Relaxed crystal structures

RbCrCl3 (C2/m), relaxed in PBE:
{"group": "C2/m", "cell": {"a": 12.52, "b": 7.165, "c": 6.293, "beta": 93.96}, "sites": [["Cr", "2a", 0, 0, 0], ["Cr", "2c", 0, 0, 0.5], ["Rb", "4i", 0.3332, 0, 0.2652], ["Cl", "4i", 0.8367, 0, 0.1696], ["Cl", "8j", 0.0769, 0.2342, 0.2861]]}

Rb2Mn3Cl12 (P-4), relaxed in PBE:
{"group": "P-4", "cell": {"a": 6.725, "c": 11.081}, "sites": [["Mn", "1a", 0, 0, 0], ["Mn", "1b", 0, 0, 0.5], ["Mn", "1c", 0.5, 0.5, 0], ["Rb", "2g", 0, 0.5, 0.274], ["Cl", "2e", 0, 0, 0.2035], ["Cl", "2f", 0.5, 0.5, 0.2005], ["Cl", "4h", 0.3066, 0.19, 0.0016], ["Cl", "4h", 0.2331, 0.235, 0.5007]]}

Rb2FeCl6 (I4/mmm), relaxed in PBE:
{"group": "I4/mmm", "cell": {"a": 7.093, "c": 10.231}, "sites": [["Rb", "4d", 0, 0.5, 0.25], ["Fe", "2a", 0, 0, 0], ["Cl", "4e", 0, 0, 0.2227], ["Cl", "8h", 0.2256, 0.2256, 0]]}

Rb4Mn3Cl12 (Cmmm), relaxed in PBE:
{"group": "Cmmm", "cell": {"a": 9.93, "b": 10.287, "c": 10.373}, "sites": [["Mn", "2a", 0, 0, 0], ["Mn", "2b", 0.5, 0, 0], ["Mn", "2d", 0, 0, 0.5], ["Rb", "8m", 0.25, 0.25, 0.2581], ["Cl", "4g", 0.2622, 0, 0], ["Cl", "4i", 0, 0.24, 0], ["Cl", "4k", 0, 0, 0.2333], ["Cl", "4l", 0, 0.5, 0.2192], ["Cl", "4h", 0.229, 0, 0.5], ["Cl", "4j", 0, 0.2218, 0.5]]}

RbMnCl4 (Pm), relaxed in PBE:
{"group": "Pm", "cell": {"a": 8.793, "b": 7.075, "c": 10.338, "beta": 125.8}, "sites": [["Mn", "1a", 0, 0, 0], ["Mn", "1b", 0.4728, 0.5, 0.2376], ["Mn", "1b", 0.4724, 0.5, 0.7123], ["Rb", "1a", 0.4699, 0, -0.0263], ["Rb", "1b", -0.0303, 0.5, 0.246], ["Rb", "1b", -0.0401, 0.5, 0.7136], ["Cl", "1a", -0.0509, 0, 0.1897], ["Cl", "1a", -0.0114, 0, 0.7765], ["Cl", "2c", 0.2208, 0.2651, 0.1179], ["Cl", "2c", 0.7039, 0.2736, 0.8464], ["Cl", "2c", 0.6893, 0.2676, 0.341], ["Cl", "2c", 0.2527, 0.2746, 0.6215], ["Cl", "1b", 0.4687, 0.5, 0.4634], ["Cl", "1b", 0.45, 0.5, 0.0031]]}

Rb2MoCl6 (Fm-3m), relaxed in PBE:
{"group": "Fm-3m", "cell": {"a": 10.263}, "sites": [["Rb", "8c", 0.25, 0.25, 0.25], ["Mo", "4a", 0, 0, 0], ["Cl", "24e", 0.2335, 0, 0]]}
